Relaxed surfaces of Ba2HgIrO6 (Fm-3m)

Miller indices refer to the conventional cell with roughly a = 8.4 Å. A slab's termination, or an adsorbate's site, needn't be the most stable one. Unless it was free, the lattice is the bulk crystal's, which may come from another functional.

A (111) slab (12 Ba, 6 Hg, 6 Ir and 36 O atoms), relaxed in r2SCAN+rVV10 with the first 20 atoms held:
60
Lattice="5.9301 0 0 0 10.2712 0 0 0 29.1152" pbc="T T F"
Ba 0 3.424 12.742
Ba 2.965 8.559 12.742
O 1.361 0.785 12.842
O 4.57 0.785 12.842
O 2.965 3.565 12.842
O 1.605 5.921 12.842
O 4.326 5.921 12.842
O 0 8.7 12.842
Ir 0 0 13.952
Ir 2.965 5.136 13.952
O 0 1.571 15.063
O 1.605 4.35 15.063
O 4.326 4.35 15.063
O 2.965 6.707 15.063
O 1.361 9.486 15.063
O 4.57 9.486 15.063
Ba 2.965 1.712 15.163
Ba 0 6.847 15.163
Hg 0 3.424 16.373
Hg 2.965 8.559 16.373
Ba 2.965 1.793 8.048
O 0 1.973 8.005
Ba 0 6.931 8.048
O 2.965 7.109 8.004
O 1.328 4.431 8.124
O 4.602 4.431 8.124
O 1.637 9.566 8.124
O 4.293 9.566 8.124
Ir 0 3.49 9.003
Ir 2.965 8.625 9.003
O 1.414 2.532 10.083
O 4.516 2.532 10.083
O 1.551 7.667 10.083
O 4.379 7.667 10.083
Ba 0 0.026 10.31
Ba 2.965 5.161 10.309
O 0 4.742 10.451
O 2.965 9.878 10.451
Hg 2.965 1.716 11.507
Hg 0 6.851 11.507
O 2.965 0.362 17.469
O 0 5.498 17.469
Ba 2.965 5.124 17.576
Ba 0 10.26 17.576
O 1.545 2.563 17.783
O 4.385 2.563 17.783
O 1.42 7.698 17.783
O 4.51 7.698 17.783
Ir 2.965 1.657 18.883
Ir 0 6.792 18.883
O 1.63 0.734 19.786
O 4.3 0.734 19.786
O 2.965 3.233 19.817
Ba 0 3.341 19.85
O 1.335 5.87 19.786
O 4.595 5.87 19.786
O 0 8.369 19.817
Ba 2.965 8.477 19.85
Hg 2.965 4.87 21.948
Hg 0 10.005 21.948

A (111) slab (12 Ba, 6 Hg, 6 Ir and 36 O atoms), relaxed in r2SCAN+rVV10 with the first 22 atoms held:
60
Lattice="5.9301 0 0 0 10.2712 0 0 0 30.3257" pbc="T T F"
Hg 2.965 1.712 12.742
Hg 0 6.847 12.742
Ba 0 3.424 13.952
Ba 2.965 8.559 13.952
O 1.361 0.785 14.052
O 4.57 0.785 14.052
O 2.965 3.565 14.052
O 1.605 5.921 14.052
O 4.326 5.921 14.052
O 0 8.7 14.052
Ir 0 0 15.163
Ir 2.965 5.136 15.163
O 0 1.571 16.274
O 1.605 4.35 16.274
O 4.326 4.35 16.274
O 2.965 6.707 16.274
O 1.361 9.486 16.274
O 4.57 9.486 16.274
Ba 2.965 1.712 16.373
Ba 0 6.847 16.373
Hg 0 3.424 17.584
Hg 2.965 8.559 17.584
Hg 2.965 5.31 7.249
O 0 1.984 9.209
Ba 2.965 1.747 9.259
Ba 0 6.971 9.27
O 2.965 7.033 9.306
O 1.636 9.521 9.323
O 4.294 9.521 9.323
O 1.332 4.453 9.363
O 4.599 4.453 9.363
Ir 0 3.487 10.226
Ir 2.965 8.613 10.236
O 1.413 2.532 11.298
O 4.517 2.532 11.298
O 1.547 7.708 11.341
O 4.383 7.708 11.341
Ba 0 0.017 11.528
Ba 2.965 5.156 11.542
O 2.965 9.912 11.642
O 0 4.741 11.68
O 2.965 0.394 18.645
O 0 5.494 18.684
Ba 2.965 5.119 18.798
Ba 0 10.251 18.783
O 1.552 2.604 19.028
O 4.378 2.604 19.028
O 1.418 7.698 18.984
O 4.512 7.698 18.984
Ir 2.965 1.648 20.1
Ir 0 6.794 20.09
O 1.634 0.682 20.962
O 4.297 0.682 20.962
O 1.329 5.886 21.003
O 4.601 5.886 21.003
O 0 8.374 21.02
O 2.965 3.151 21.118
Ba 0 3.389 21.067
Ba 2.965 8.436 21.056
Hg 0 10.106 23.079

A (311) slab (20 Ba, 10 Hg, 10 Ir and 60 O atoms), relaxed in r2SCAN+rVV10 with the first 38 atoms held:
100
Lattice="10.2712 0 0 -3.4237 11.3552 0 0 0 28.443" pbc="T T F"
Ba 3.424 1.032 12.325
O 8.418 1.117 12.273
O 7.633 3.722 12.273
Ba 1.712 6.71 12.325
O 6.707 6.795 12.273
O 5.921 9.4 12.273
O 2.497 3.85 12.481
O 0.785 9.527 12.481
Hg 0 0 12.957
Hg -1.712 5.678 12.957
O 6.062 1.828 13.433
O 4.35 7.505 13.433
O 0.926 1.955 13.641
O 0.141 4.56 13.641
Ba 5.136 4.645 13.589
O -0.785 7.633 13.641
O -1.571 10.238 13.641
Ba 3.424 10.323 13.589
Ir 1.712 3.613 14.221
Ir 0 9.291 14.221
O 3.283 2.666 14.802
O 2.497 5.271 14.802
O 1.571 8.343 14.802
O 0.785 10.948 14.802
Ba 8.559 2.581 14.854
Ba 6.847 8.258 14.854
O 7.633 5.398 15.01
O 5.921 11.076 15.01
Hg 5.136 1.548 15.486
Hg 3.424 7.226 15.486
O 0.926 3.376 15.962
O -0.785 9.054 15.962
Ba 1.712 0.516 16.118
Ba 0 6.194 16.118
O 6.988 0.431 16.17
O 6.062 3.504 16.17
O 5.277 6.109 16.17
O 4.35 9.181 16.17
Hg 0.664 3.317 7.805
O 2.31 1.674 8.128
O 1.213 5.801 8.246
O 2.841 10.673 8.319
O -1.642 7.171 8.623
O -2.477 10.216 8.626
O -0.995 4.514 8.744
Ba 5.019 1.52 8.756
O 4.164 4.375 8.787
Ba 3.653 6.917 8.757
O -0.142 1.379 8.881
Ir 1.502 0.427 9.182
Ir -0.275 6.235 9.18
Hg 1.544 9.438 9.184
Ba 4.903 10.855 9.819
O -0.162 11.195 9.847
O 7.443 2.291 9.926
O 5.866 7.879 9.913
Ba 6.704 5.007 10.005
O 0.617 7.836 10.03
Hg 3.153 4.027 10.494
O -0.406 5.722 10.948
O 1.153 0.664 10.983
Ba -0.33 2.986 11.12
O 3.544 8.625 11.057
Ba -1.649 8.859 11.122
O 6.017 0.365 11.186
O 5.181 2.973 11.198
O 4.305 6.053 11.163
Ir 6.772 2.003 11.678
Ir 5.108 7.752 11.66
Ir 6.875 5.152 16.783
Ir 5.211 10.9 16.765
O 6.801 9.931 17.244
O 9.39 1.183 17.257
Ba 3.362 4.045 17.321
O 7.678 6.851 17.28
Ba 2.042 9.918 17.324
O 8.439 4.279 17.386
O 3.982 0.886 17.46
O 2.118 7.182 17.495
Hg -1.441 8.876 17.949
O 1.096 5.068 18.411
Ba 5.279 7.897 18.438
O 6.116 5.025 18.53
O 4.54 10.612 18.517
O 1.874 1.708 18.596
Ba 7.079 2.049 18.624
Ir 3.634 1.122 19.261
Hg 0.168 3.467 19.258
Ir 1.987 6.669 19.263
O 5.278 0.171 19.562
Ba 0.117 0.029 19.687
Ba 8.329 5.987 19.687
O 2.707 8.39 19.7
O -2.453 8.529 19.656
O 4.188 2.687 19.818
O 3.354 5.732 19.819
O 9.142 2.232 20.123
O 0.498 7.102 20.196
O -0.597 11.228 20.314
Hg 1.051 9.588 20.639

A (110) slab (8 Ba, 4 Hg, 4 Ir and 24 O atoms), relaxed in r2SCAN+rVV10 with the first 16 atoms held:
40
Lattice="5.9301 0 0 0 8.3864 0 0 0 27.4161" pbc="T T F"
Ir 0 0 12.226
O 0 1.924 12.226
Ba 2.965 2.097 12.226
Hg 0 4.193 12.226
Ba 2.965 6.29 12.226
O 0 6.462 12.226
O 1.361 0 13.586
O 4.57 0 13.586
O 1.605 4.193 13.83
O 4.326 4.193 13.83
Hg 2.965 0 15.191
Ba 0 2.097 15.191
O 2.965 2.269 15.191
Ir 2.965 4.193 15.191
O 2.965 6.117 15.191
Ba 0 6.29 15.191
O 1.486 4.193 8.132
O 4.444 4.193 8.132
Hg 2.965 0 9.031
Ir 2.965 4.193 9.14
O 2.965 2.177 9.413
O 2.965 6.209 9.413
Ba 0 2.241 9.518
Ba 0 6.145 9.518
O 1.661 4.193 10.703
O 4.269 4.193 10.703
O 1.338 0 10.83
O 4.592 0 10.83
O 1.626 4.193 16.586
O 4.304 4.193 16.586
O 1.304 0 16.714
O 4.626 0 16.714
Ba 2.965 1.952 17.898
Ba 2.965 6.435 17.898
O 0 2.017 18.003
O 0 6.37 18.003
Ir 0 0 18.276
Hg 0 4.193 18.384
O 1.479 0 19.285
O 4.451 0 19.285

A (331) slab (24 Ba, 12 Hg, 12 Ir and 72 O atoms), relaxed in r2SCAN+rVV10 with the first 58 atoms held:
120
Lattice="5.9301 0 0 0 25.8486 0 0 0 29.9923" pbc="T T F"
O 1.605 9.891 12.472
O 4.326 9.891 12.472
O 1.361 22.816 12.472
O 4.57 22.816 12.472
Ba 2.965 3.401 12.591
O 0 3.569 12.631
Ba 0 16.325 12.591
O 2.965 16.493 12.631
Ir 0 5.442 13.072
Ir 2.965 18.366 13.072
O 0 7.315 13.514
O 2.965 20.239 13.514
Ba 2.965 7.483 13.553
Ba 0 20.407 13.553
O 1.605 0.992 13.672
O 4.326 0.992 13.672
O 1.361 13.917 13.672
O 4.57 13.917 13.672
Hg 0 9.523 14.034
Hg 2.965 22.448 14.034
O 1.361 5.13 14.396
O 4.57 5.13 14.396
O 1.605 18.054 14.396
O 4.326 18.054 14.396
Ba 2.965 11.564 14.515
Ba 0 24.488 14.515
O 0 11.732 14.555
O 2.965 24.656 14.555
Ir 2.965 0.68 14.996
Ir 0 13.605 14.996
O 2.965 2.553 15.438
O 0 15.477 15.438
Ba 0 2.721 15.477
Ba 2.965 15.645 15.477
O 1.605 9.155 15.596
O 4.326 9.155 15.596
O 1.361 22.079 15.596
O 4.57 22.079 15.596
Hg 2.965 4.762 15.958
Hg 0 17.686 15.958
O 1.605 0.368 16.32
O 4.326 0.368 16.32
O 1.361 13.292 16.32
O 4.57 13.292 16.32
Ba 0 6.802 16.439
Ba 2.965 19.727 16.439
O 2.965 6.97 16.479
O 0 19.895 16.479
Ir 2.965 8.843 16.92
Ir 0 21.767 16.92
O 2.965 10.716 17.362
Ba 0 10.884 17.401
O 0 23.64 17.362
Ba 2.965 23.808 17.401
O 1.361 4.393 17.52
O 4.57 4.393 17.52
O 1.605 17.318 17.52
O 4.326 17.318 17.52
Hg 2.965 23.298 7.92
O 1.519 2.44 8.146
O 4.411 2.44 8.146
O 2.965 0.291 8.899
Ba 0 0.024 8.993
Ir 2.965 2.136 9.159
O 2.965 4.18 9.811
Ba 0 3.961 9.928
O 1.37 23.629 9.909
O 4.56 23.629 9.909
Hg 2.965 6.246 9.987
O 1.498 10.496 9.99
O 4.432 10.496 9.99
O 1.682 1.893 10.66
O 4.249 1.893 10.66
O 0 21.307 10.692
O 2.965 8.211 10.79
Ba 0 8.255 10.943
Ba 2.965 21.018 10.908
Ir 2.965 10.262 10.986
Ir 0 23.097 11.074
Ba 2.965 25.157 11.64
O 1.333 5.79 11.734
O 4.597 5.79 11.734
O 2.965 12.126 11.75
O 0 25.022 11.688
Ba 0 12.019 11.834
Hg 2.965 14.338 11.928
O 1.596 18.714 11.853
O 4.334 18.714 11.853
Hg 0 1.336 12.118
Hg 2.965 12.948 17.874
O 1.369 21.419 18.139
O 4.561 21.419 18.139
Hg 0 25.795 18.063
O 0 2.158 18.242
Ba 2.965 2.266 18.159
O 1.631 8.494 18.258
O 4.299 8.494 18.258
O 2.965 15.111 18.305
Ba 0 14.977 18.352
Ir 2.965 17.036 18.918
Ir 0 4.022 19.007
Ba 2.965 6.029 19.049
Ba 0 19.115 19.085
O 0 6.073 19.201
O 1.284 12.391 19.333
O 4.646 12.391 19.333
O 2.965 18.827 19.3
O 1.467 3.788 20.003
O 4.463 3.788 20.003
Hg 0 8.038 20.003
Ba 2.965 10.324 20.065
O 1.595 16.505 20.083
O 4.335 16.505 20.083
O 0 10.105 20.181
Ir 0 12.148 20.834
Ba 2.965 14.261 21
O 0 13.993 21.093
O 1.446 11.843 21.847
O 4.484 11.843 21.847
Hg 0 16.835 22.074
